Relaxed structures from a DFT study of the reaction Cl* + SiMe3* → SiMe3Cl (ligand's removal by a reducing agent's fragment; following SiMe3Cl → SiMe3* + Cl*; the grafted Si is bonded to one Pt of the surface) on bare Pt(111)

They can include metastable forms and reference structures, such as a clean host or a free molecule. Learned potentials proposed many of the starting structures, and made any amorphous part.

A slab (C3ClH9Pt64Si), relaxed in r2SCAN+rVV10 with the first 32 atoms held:
78
Lattice="11.1024 0 0 -5.5512 9.615 0 0 0 25" pbc="T T F"
Pt 0 1.603 6
Pt 2.776 1.603 6
Pt 5.551 1.603 6
Pt 8.327 1.603 6
Pt -1.388 4.006 6
Pt 1.388 4.006 6
Pt 4.163 4.006 6
Pt 6.939 4.006 6
Pt -2.776 6.41 6
Pt 0 6.41 6
Pt 2.776 6.41 6
Pt 5.551 6.41 6
Pt -4.163 8.814 6
Pt -1.388 8.814 6
Pt 1.388 8.814 6
Pt 4.163 8.814 6
Pt 1.388 0.801 8.266
Pt 4.163 0.801 8.266
Pt 6.939 0.801 8.266
Pt 9.715 0.801 8.266
Pt 0 3.205 8.266
Pt 2.776 3.205 8.266
Pt 5.551 3.205 8.266
Pt 8.327 3.205 8.266
Pt -1.388 5.609 8.266
Pt 1.388 5.609 8.266
Pt 4.163 5.609 8.266
Pt 6.939 5.609 8.266
Pt -2.776 8.012 8.266
Pt 0 8.012 8.266
Pt 2.776 8.012 8.266
Pt 5.551 8.012 8.266
Pt 2.784 0.006 10.502
Pt 5.558 0.001 10.502
Pt 8.316 0.022 10.529
Pt 11.094 0.004 10.501
Pt 1.381 2.406 10.504
Pt 4.173 2.399 10.501
Pt 9.695 2.389 10.53
Pt -2.776 4.812 10.513
Pt 0.002 4.813 10.501
Pt 2.772 4.816 10.499
Pt 5.557 4.802 10.512
Pt -4.164 7.211 10.513
Pt -1.406 7.203 10.544
Pt 1.392 7.231 10.5
Pt 4.181 7.207 10.537
Pt 6.959 2.422 10.57
Pt 0.012 1.616 12.8
Pt 2.769 1.613 12.797
Pt 5.527 1.572 12.803
Pt 6.939 3.891 12.787
Pt -1.348 3.993 12.757
Pt 1.391 4.006 12.799
Pt 4.127 3.992 12.761
Pt 0.046 6.422 12.801
Pt 2.732 6.418 12.799
Pt -2.67 6.479 12.79
Pt 5.449 6.473 12.782
Pt 1.388 8.822 12.818
Pt -4.163 8.862 12.759
Pt -1.361 8.858 12.804
Pt 4.137 8.852 12.792
Pt 8.348 1.572 13.013
Cl 6.941 5.625 14.567
Si 8.42 1.511 15.359
H -1.857 3.858 15.639
H 4.524 9.269 15.625
H 6.003 0.993 15.685
H -0.517 2.705 15.689
H 2.865 8.651 15.701
H 6.278 2.739 15.757
C 6.691 1.768 16.037
C -1.554 2.869 15.992
C 3.514 9.482 15.988
H 6.731 1.714 17.131
H -1.592 2.877 17.088
H 3.554 9.522 17.083

A slab (C3ClH9Pt64Si), relaxed in r2SCAN+rVV10 with the first 32 atoms held:
78
Lattice="11.1024 0 0 -5.5512 9.615 0 0 0 25" pbc="T T F"
Pt 0 1.603 6
Pt 2.776 1.603 6
Pt 5.551 1.603 6
Pt 8.327 1.603 6
Pt -1.388 4.006 6
Pt 1.388 4.006 6
Pt 4.163 4.006 6
Pt 6.939 4.006 6
Pt -2.776 6.41 6
Pt 0 6.41 6
Pt 2.776 6.41 6
Pt 5.551 6.41 6
Pt -4.163 8.814 6
Pt -1.388 8.814 6
Pt 1.388 8.814 6
Pt 4.163 8.814 6
Pt 1.388 0.801 8.266
Pt 4.163 0.801 8.266
Pt 6.939 0.801 8.266
Pt 9.715 0.801 8.266
Pt 0 3.205 8.266
Pt 2.776 3.205 8.266
Pt 5.551 3.205 8.266
Pt 8.327 3.205 8.266
Pt -1.388 5.609 8.266
Pt 1.388 5.609 8.266
Pt 4.163 5.609 8.266
Pt 6.939 5.609 8.266
Pt -2.776 8.012 8.266
Pt 0 8.012 8.266
Pt 2.776 8.012 8.266
Pt 5.551 8.012 8.266
Pt 2.782 0.005 10.502
Pt 5.557 0 10.502
Pt 8.316 0.02 10.527
Pt 11.094 0.005 10.502
Pt 1.379 2.405 10.505
Pt 4.171 2.399 10.5
Pt 9.694 2.389 10.531
Pt -2.777 4.811 10.514
Pt 0.001 4.813 10.5
Pt 2.771 4.814 10.499
Pt 5.557 4.801 10.513
Pt -4.165 7.211 10.514
Pt -1.408 7.202 10.544
Pt 1.391 7.229 10.499
Pt 4.182 7.205 10.535
Pt 6.958 2.42 10.573
Pt 0.006 1.615 12.806
Pt 2.763 1.612 12.797
Pt 5.521 1.572 12.802
Pt 6.938 3.888 12.792
Pt -1.35 3.993 12.757
Pt 1.387 4.004 12.8
Pt 4.126 3.992 12.763
Pt 0.044 6.42 12.799
Pt 2.731 6.416 12.798
Pt -2.671 6.478 12.79
Pt 5.448 6.473 12.781
Pt 1.387 8.818 12.815
Pt -4.167 8.861 12.761
Pt -1.366 8.858 12.802
Pt 4.135 8.851 12.79
Pt 8.345 1.568 13.011
Cl 6.945 5.631 14.566
Si 8.398 1.481 15.358
H 3.031 8.616 15.641
H 4.635 9.372 15.641
H 6.037 0.772 15.691
H 6.154 2.537 15.733
H -0.628 2.825 15.659
H -2.051 3.875 15.699
C 6.652 1.611 16.029
C -1.663 2.9 16.004
C 3.599 9.491 15.969
H 6.692 1.58 17.125
H 9.443 2.865 17.1
H 3.596 9.502 17.066

A slab (C3ClH9Pt64Si), relaxed in r2SCAN+rVV10 with the first 32 atoms held:
78
Lattice="11.1024 0 0 -5.5512 9.615 0 0 0 25" pbc="T T F"
Pt 0 1.602 6
Pt 2.776 1.602 6
Pt 5.551 1.602 6
Pt 8.327 1.602 6
Pt -1.388 4.006 6
Pt 1.388 4.006 6
Pt 4.163 4.006 6
Pt 6.939 4.006 6
Pt -2.776 6.41 6
Pt 0 6.41 6
Pt 2.776 6.41 6
Pt 5.551 6.41 6
Pt -4.163 8.814 6
Pt -1.388 8.814 6
Pt 1.388 8.814 6
Pt 4.163 8.814 6
Pt 1.388 0.801 8.266
Pt 4.163 0.801 8.266
Pt 6.939 0.801 8.266
Pt 9.715 0.801 8.266
Pt 0 3.205 8.266
Pt 2.776 3.205 8.266
Pt 5.551 3.205 8.266
Pt 8.327 3.205 8.266
Pt -1.388 5.609 8.266
Pt 1.388 5.609 8.266
Pt 4.163 5.609 8.266
Pt 6.939 5.609 8.266
Pt -2.776 8.012 8.266
Pt 0 8.012 8.266
Pt 2.776 8.012 8.266
Pt 5.551 8.012 8.266
Pt 2.785 0.004 10.502
Pt 5.563 0.02 10.528
Pt 8.32 0 10.502
Pt 11.095 0.005 10.501
Pt 1.397 2.406 10.504
Pt 4.184 2.389 10.53
Pt 9.707 2.399 10.5
Pt 0.005 4.815 10.499
Pt 2.774 4.812 10.501
Pt 5.552 4.811 10.513
Pt 8.322 4.802 10.512
Pt -4.162 7.211 10.513
Pt -1.406 7.206 10.536
Pt 1.385 7.23 10.5
Pt 4.183 7.202 10.544
Pt 6.92 2.42 10.569
Pt 0.01 1.612 12.796
Pt 2.767 1.614 12.802
Pt 8.354 1.572 12.8
Pt 6.941 3.89 12.785
Pt -1.349 3.992 12.761
Pt 1.387 4.004 12.799
Pt 4.125 3.992 12.758
Pt 0.044 6.417 12.799
Pt 2.731 6.42 12.799
Pt -2.672 6.472 12.783
Pt 5.446 6.477 12.79
Pt 1.389 8.819 12.817
Pt -4.162 8.861 12.758
Pt -1.36 8.852 12.791
Pt 4.139 8.857 12.802
Pt 5.533 1.571 13.01
Cl 6.932 5.629 14.567
Si 5.481 1.513 15.357
H 4.664 3.861 15.646
H -1.725 9.273 15.63
H 7.895 0.987 15.69
H 3.319 2.714 15.68
H 7.631 2.735 15.733
H -0.068 8.65 15.685
C 7.212 1.771 16.028
C 4.355 2.871 15.991
C -0.711 9.481 15.983
H 7.173 1.736 17.123
H 4.385 2.873 17.087
H -0.739 9.513 17.079

A slab (C3ClH9Pt64Si), relaxed in r2SCAN+rVV10 with the first 32 atoms held:
78
Lattice="11.1024 0 0 -5.5512 9.615 0 0 0 25" pbc="T T F"
Pt 0 1.603 6
Pt 2.776 1.603 6
Pt 5.551 1.603 6
Pt 8.327 1.603 6
Pt -1.388 4.006 6
Pt 1.388 4.006 6
Pt 4.163 4.006 6
Pt 6.939 4.006 6
Pt -2.776 6.41 6
Pt 0 6.41 6
Pt 2.776 6.41 6
Pt 5.551 6.41 6
Pt -4.163 8.814 6
Pt -1.388 8.814 6
Pt 1.388 8.814 6
Pt 4.163 8.814 6
Pt 1.388 0.801 8.266
Pt 4.163 0.801 8.266
Pt 6.939 0.801 8.266
Pt 9.715 0.801 8.266
Pt 0 3.205 8.266
Pt 2.776 3.205 8.266
Pt 5.551 3.205 8.266
Pt 8.327 3.205 8.266
Pt -1.388 5.609 8.266
Pt 1.388 5.609 8.266
Pt 4.163 5.609 8.266
Pt 6.939 5.609 8.266
Pt -2.776 8.012 8.266
Pt 0 8.012 8.266
Pt 2.776 8.012 8.266
Pt 5.551 8.012 8.266
Pt 2.781 0.006 10.504
Pt 8.328 0.022 10.544
Pt -1.388 2.405 10.513
Pt 1.396 2.409 10.502
Pt 4.161 2.429 10.531
Pt 6.942 2.403 10.514
Pt -0.013 4.794 10.536
Pt 2.799 4.808 10.529
Pt 8.32 4.806 10.513
Pt -1.379 7.212 10.499
Pt 1.402 7.199 10.5
Pt 4.161 7.205 10.502
Pt 6.931 7.206 10.5
Pt 0.004 9.611 10.501
Pt 5.552 9.606 10.502
Pt 5.556 4.782 10.57
Pt 8.333 1.478 12.79
Pt 0.041 1.58 12.759
Pt 2.781 1.589 12.803
Pt 5.519 1.576 12.759
Pt 1.434 4.011 12.791
Pt -1.282 4.064 12.783
Pt 6.839 4.066 12.787
Pt -2.769 6.45 12.762
Pt 0.028 6.445 12.799
Pt 2.781 6.408 12.817
Pt 5.539 6.449 12.801
Pt -4.15 8.817 12.797
Pt -1.39 8.814 12.8
Pt 1.374 8.77 12.8
Pt 4.189 8.771 12.803
Pt 4.127 4.006 13.011
Cl 8.339 3.191 14.568
Si 4.051 3.989 15.358
H 5.66 2.09 15.635
H 1.616 3.488 15.632
H 3.988 1.519 15.69
H 1.908 5.235 15.68
H 6.19 5.227 15.743
H 4.815 6.339 15.685
C 4.655 2.33 15.991
C 2.305 4.263 15.983
C 5.144 5.355 16.03
H 4.685 2.36 17.087
H 2.317 4.227 17.08
H 5.086 5.345 17.125
